Relaxed structures: amorphous Co47Fe30P23

A learned potential made each cell by melting and quenching, and DFT then relaxed it at 0 K.

A cell of the glass, with its volume free (Co47Fe30P23), relaxed in r2SCAN:
100
Lattice="10.3897 0 0 0 10.3897 0 0 0 10.3897" pbc="T T T"
Fe 6.336 0.221 0.193
Fe 2.091 4.848 0.192
Fe 1.16 8.836 0.324
Fe 3.502 0.32 0.389
Fe 8.652 1.598 0.502
Co 4.954 2.094 0.548
Fe 3.181 7.04 0.507
P 4.801 8.76 0.53
Co 4.613 4.596 0.575
Co 6.849 3.445 0.706
Co 6.947 8.256 1.138
Fe 9.326 7.491 1.345
Fe 2.769 2.663 1.391
Co 6.931 5.703 1.449
Co 9.178 3.991 1.458
P 1.057 6.72 1.536
Co 9.974 10.273 1.675
Fe 0.484 2.22 1.9
P 7.833 10.152 1.952
Co 1.856 0.411 2.157
Fe 6.45 1.567 2.341
Fe 4.96 6.9 2.338
P 3.295 4.789 2.361
Co 3.316 8.92 2.351
Co 1.013 4.611 2.478
Co 5.55 9.638 2.559
Co 5.131 3.549 2.739
P 7.42 3.73 2.779
Co 0.97 8.692 2.807
Co 3.99 1.097 2.893
Fe 8.846 1.98 3.054
P 8.284 6.433 3.121
Co 2.495 6.654 3.192
Fe 8.978 8.706 3.402
Fe 2.723 2.842 3.947
Co 0.028 6.667 3.851
Co 6.74 7.921 3.887
P 0.426 2.956 4.02
Co 10.341 0.431 4.098
Co 9.183 4.528 4.126
Fe 6.574 5.281 4.147
Co 7.676 0.199 4.197
P 5.592 0.648 4.354
Co 3.907 5.02 4.433
Co 2.281 10.345 4.435
Co 6.843 2.633 4.625
P 1.714 8.086 4.721
P 5.109 6.839 4.767
Fe 4.298 9.127 4.804
P 4.801 3.241 5.091
Fe 1.446 4.904 5.107
Co 9.277 2.254 5.422
Fe 8.517 6.656 5.531
Co 10.122 8.674 5.521
P 7.793 8.926 5.577
Co 3.965 1.201 5.743
Co 3.216 6.98 5.671
Co 1.425 1.978 5.796
Fe 7.446 4.459 6.296
P 9.798 4.743 6.265
P 0.572 0.117 6.399
Co 6.008 7.965 6.404
Co 6.227 0.095 6.477
Co 8.784 0.119 6.638
Fe 5.17 5.376 6.635
Fe 0.535 6.811 6.691
Co 2.207 8.948 6.668
P 7.685 2.021 6.82
Fe 3.158 3.228 6.947
Co 5.701 2.801 6.988
P 2.722 5.514 7.02
P 4.332 9.448 7.171
Co 8.364 8.208 7.646
Fe 2.485 0.7 7.845
Co 9.249 3.287 7.836
P 6.752 6.621 7.871
P 0.908 2.419 7.978
Co 8.902 5.711 8.03
Co 4.117 7.305 8.021
Co 1.038 4.665 8.129
Co 0.444 9.304 8.344
P 7.546 0.055 8.506
Fe 4.763 0.929 8.489
Co 9.547 1.086 8.768
Fe 1.839 6.956 8.813
Co 6.499 4.766 8.929
Co 3.73 5.068 8.87
Co 6.062 8.796 8.881
Co 7.068 2.192 9.021
P 4.985 3.199 9.008
P 9.94 7.447 9.069
Co 3.026 9.125 9.174
Fe 2.782 2.686 9.371
P 8.502 4.193 9.727
Co 7.876 6.904 9.84
Fe 1.031 0.809 10.143
Fe 0.268 3.184 10.1
Fe 5.445 6.694 10.05
Fe 8.848 9.348 10.081
Co 10.254 5.63 10.247

A cell of the glass, with its volume free (Co47Fe30P23), relaxed in r2SCAN:
100
Lattice="10.3953 0 0 0 10.3953 0 0 0 10.3953" pbc="T T T"
Co 9.319 9.51 0.012
Fe 2.38 4.397 0.141
P 8.043 4.995 0.179
Fe 1.151 6.373 0.347
Co 4.05 2.655 0.384
Co 6.325 6.463 0.505
Co 9.005 6.941 0.479
Fe 5.087 8.719 0.521
P 4.469 4.984 0.638
P 7.45 8.509 0.579
Co 3.216 0.278 0.734
Fe 10.112 4.283 0.767
P 6.12 2.126 1.049
Co 9.685 1.751 1.319
P 0.379 8.261 1.261
Fe 0.963 0.049 1.432
Fe 7.529 0.322 1.555
Co 7.859 3.274 1.729
Co 2.926 8.449 1.819
Fe 1.752 2.309 2.068
P 1.431 4.754 2.133
P 4.026 1.684 2.339
Fe 4.55 6.676 2.267
Co 7.942 5.836 2.422
Co 8.892 8.774 2.398
Fe 5.953 4.513 2.498
Co 5.076 10.043 2.529
Co 3.524 4.233 2.618
Fe 10.307 6.471 2.598
Fe 6.546 8.043 2.592
Co 10.091 3.406 3.103
Co 6.037 1.99 3.264
Fe 2.234 6.61 3.353
Co 0.801 8.774 3.425
Co 9.999 0.686 3.505
P 8.268 1.943 3.506
Fe 2.712 10.323 3.458
Co 7.461 10.284 3.954
Co 4.169 8.262 4.138
P 9.446 5.219 4.215
P 1.193 1.905 4.26
Co 3.337 2.298 4.271
Co 7.75 3.903 4.294
Fe 6.165 6.168 4.3
P 3.921 5.583 4.421
Co 8.362 7.278 4.369
Fe 1.618 4.374 4.49
P 9.403 9.226 4.578
Co 5.202 3.824 4.825
P 6.294 8.508 4.77
Fe 5.138 0.248 4.902
Co 0.384 6.732 5.039
P 2.204 8.513 5.067
Fe 9.821 2.757 5.437
Fe 0.811 0.001 5.755
Fe 6.878 1.888 5.795
Co 2.665 6.579 6.003
Co 8.919 0.623 6.062
P 6.805 4.736 6.109
P 4.285 2.22 6.217
Fe 1.86 2.197 6.338
Co 8.838 5.554 6.273
Fe 3.188 0.113 6.421
Co 3.224 4.229 6.378
Co 9.302 8.211 6.519
Co 7.085 9.633 6.524
Fe 4.954 5.913 6.586
Fe 7.069 7.194 6.586
Fe 4.726 8.616 6.562
Fe 0.71 4.361 6.806
Fe 8.378 3.309 7.219
P 0.202 6.586 7.192
Co 5.554 3.529 7.433
Co 1.694 8.483 7.359
Co 5.377 0.864 7.534
Co 10.372 2.012 7.813
P 3.477 7.168 8.027
Fe 9.962 9.833 7.991
Fe 2.671 3.112 8.385
Fe 7.009 5.451 8.405
Fe 1.733 0.33 8.478
Co 7.901 0.597 8.481
Co 1.827 5.811 8.455
P 6.164 9.386 8.543
Co 5.532 7.31 8.7
Co 7.965 8.075 8.699
P 6.643 2.317 8.809
Co 4.263 5.058 8.786
Co 9.462 5.432 8.821
Co 3.876 9.33 8.808
Co 10.363 7.736 9.012
P 3.694 1.2 9.123
P 0.555 3.875 9.108
Co 8.633 2.984 9.58
P 9.823 1.064 9.707
Co 5.616 0.592 9.996
Co 1.834 8.762 9.988
Co 1.434 2.033 10.15
Co 6.198 3.938 10.219
Co 3.54 6.932 10.311

A cell of the glass, with its volume free (Co47Fe30P23), relaxed in r2SCAN:
100
Lattice="10.4013 0 0 0 10.4013 0 0 0 10.4013" pbc="T T T"
Co 9.192 5.455 0.276
Fe 1.021 2.273 0.55
Co 1.101 6.652 0.818
P 9.802 7.902 0.797
Fe 7.043 2.455 0.896
Fe 5.251 7.199 0.857
Co 5.223 4.568 1.036
P 7.261 0.204 1.137
Fe 0.771 9.964 1.051
Co 4.561 2.059 1.159
Co 3.323 5.875 1.307
Co 7.738 7.131 1.379
P 1.064 4.603 1.586
Co 3.988 9.57 1.558
Co 9.298 1.256 1.653
Fe 7.445 4.78 1.737
P 2.678 1.072 1.782
Co 9.588 3.535 1.977
P 2.461 8.067 1.995
Co 8.774 9.297 1.973
Fe 2.912 3.514 2.286
Fe 6.359 8.905 2.371
Co 9.724 5.984 2.567
Fe 5.979 0.984 2.895
Co 0.438 8.149 2.911
P 7.851 2.622 3.034
Co 1.017 1.924 3.129
Fe 5.51 3.36 3.113
Co 4.185 7.478 3.244
P 4.227 5.263 3.304
Fe 6.346 6.224 3.294
Co 2.085 9.989 3.282
P 10.249 10.338 3.298
Fe 1.967 6.161 3.354
Fe 8.321 7.589 3.821
Fe 3.65 1.531 3.883
Co 0.616 4.235 3.857
Co 4.583 9.688 3.88
Co 8.032 0.239 3.996
Co 8.326 4.686 4.025
P 6.118 8.234 4.511
Co 9.538 2.432 4.605
Fe 3.065 3.774 4.713
Co 0.056 6.589 4.809
Fe 7.122 2.596 5.145
Co 2.044 8.215 5.063
Co 9.833 8.996 5.069
Co 5.599 4.723 5.198
Co 3.475 6.149 5.347
P 3.042 10.158 5.345
Fe 0.657 0.564 5.482
P 4.937 2.64 5.453
Fe 5.781 0.336 5.579
P 1.593 5.235 5.791
Fe 1.26 2.841 6.013
Co 9.849 4.53 5.996
Co 7.577 8.97 5.953
P 7.674 4.952 6.096
Fe 4.443 8.384 6.09
Fe 8.355 0.762 6.251
Co 6.481 6.809 6.256
Fe 3.285 1.617 6.475
Fe 8.979 6.998 6.552
P 0.681 8.038 6.785
P 4.646 6.09 7.132
Co 8.295 3.076 7.214
Fe 3.809 3.883 7.331
Co 5.925 1.98 7.407
Fe 1.889 10.036 7.391
Co 0.651 6.04 7.638
Co 2.82 7.504 7.626
Co 9.537 9.358 7.598
Co 10.08 1.321 7.767
Co 6.261 4.648 7.775
Co 4.318 10.131 7.804
P 0.001 3.532 7.89
Fe 6.694 9.978 7.914
P 7.397 7.841 8.018
Fe 8.755 5.215 8.334
P 7.885 1.409 8.541
Co 1.786 2.299 8.496
Co 5.24 7.821 8.459
P 3.91 1.878 8.689
Co 9.046 7.426 9.244
Fe 0.833 8.43 9.242
P 0.883 0.358 9.288
Co 4.291 5.702 9.29
P 2.108 6.123 9.314
Co 5.234 3.335 9.469
Fe 0.675 4.459 9.746
Co 6.819 6.256 9.739
Fe 5.769 0.844 9.812
Co 9.114 2.841 9.782
P 7.274 4.121 9.791
P 4.739 9.328 9.928
Fe 9.1 10.386 9.909
Co 2.96 0.424 10.003
Co 2.984 3.799 10.229
Co 3.091 7.933 10.192
Co 6.979 8.822 10.172

A cell of the glass, with its volume free (Co47Fe30P23), relaxed in r2SCAN:
100
Lattice="10.3983 0 0 0 10.3983 0 0 0 10.3983" pbc="T T T"
Co 5.475 4.377 0.03
Fe 7.658 1.245 0.083
Co 3.282 5.701 0.155
Fe 5.085 1.66 0.464
Co 9.202 3.308 0.501
Fe 7.506 5.46 0.816
Fe 6.261 9.381 0.768
Co 0.411 0.42 0.963
Co 9.995 5.529 1.304
P 1.929 9.249 1.322
Fe 1.718 4.086 1.363
Co 3.952 9.982 1.377
Co 2.792 1.816 1.512
Co 1.722 6.902 1.63
Co 4.219 7.387 1.649
P 8.938 7.434 1.639
Fe 8.491 9.727 1.603
Co 6.78 3.297 1.748
Co 4.146 3.688 1.824
P 6.724 1.052 2.155
P 5.463 5.504 2.151
Co 6.78 7.442 2.26
Co 8.734 1.88 2.448
Co 0.206 8.62 2.432
P 8.802 4.111 2.632
P 5.1 8.916 2.912
Fe 3.109 5.582 2.975
P 10.158 0.313 3.061
Fe 4.748 1.62 3.242
Co 0.716 2.33 3.183
Fe 2.426 0.413 3.289
Co 0.803 4.78 3.399
Fe 2.885 8.331 3.379
Fe 9.33 6.35 3.551
Co 6.973 9.708 3.554
Co 7.086 5.263 3.722
Fe 2.837 3.106 3.845
Co 6.937 2.766 4.147
Co 4.822 4.276 4.312
Fe 4.918 6.864 4.268
Co 1.08 7.22 4.322
P 7.572 7.579 4.328
Fe 9.437 9.001 4.418
Fe 8.635 0.978 4.746
Fe 9.254 3.523 4.781
Fe 4.609 9.73 4.94
Co 0.66 0.445 5.048
P 6.449 0.801 5.111
P 2.309 9.479 5.199
Co 2.449 5.234 5.278
P 1.234 2.501 5.459
P 0.093 5.598 5.489
Co 3.001 1.143 5.778
Co 4.98 2.319 5.754
P 6.531 4.329 5.819
Co 3.108 7.519 5.906
Co 9.234 7.261 5.958
Co 6.788 6.618 6.082
Fe 7.411 9.222 6.056
Fe 4.581 5.548 6.384
P 5.216 8.108 6.429
Co 0.792 8.621 6.463
P 9.594 10.106 6.538
Co 9.826 1.837 6.683
Co 7.434 2.512 6.688
Co 3.121 3.428 6.746
Fe 8.559 4.923 6.717
Co 0.603 4.045 6.796
Fe 5.594 0.084 7.088
Fe 3.097 9.714 7.511
Co 5.429 3.557 7.831
Fe 1.652 1.736 7.883
Co 0.194 6.379 7.898
P 8.263 6.862 7.89
Fe 7.973 0.435 8.016
Fe 2.345 5.373 7.981
P 9.315 3.363 8.091
Co 9.309 8.672 8.132
Co 4.058 1.549 8.16
P 1.82 7.823 8.175
Co 6.587 8.386 8.216
Fe 4.095 7.417 8.265
Co 6.563 5.756 8.551
P 6.192 1.637 8.686
P 4.418 5.236 8.734
Co 0.984 9.824 8.905
Co 0.712 3.884 9.232
Co 9.888 1.62 9.252
Co 4.813 9.757 9.329
Fe 7.396 3.517 9.361
Co 8.998 5.325 9.379
Fe 3.289 3.28 9.625
Co 2.777 0.542 9.865
P 9.226 9.981 9.862
P 1.094 5.791 10.112
Co 7.926 7.678 10.12
Co 2.959 8.283 10.087
Fe 5.537 7.076 10.199
Fe 0.11 7.844 10.245
P 1.249 2.185 10.386
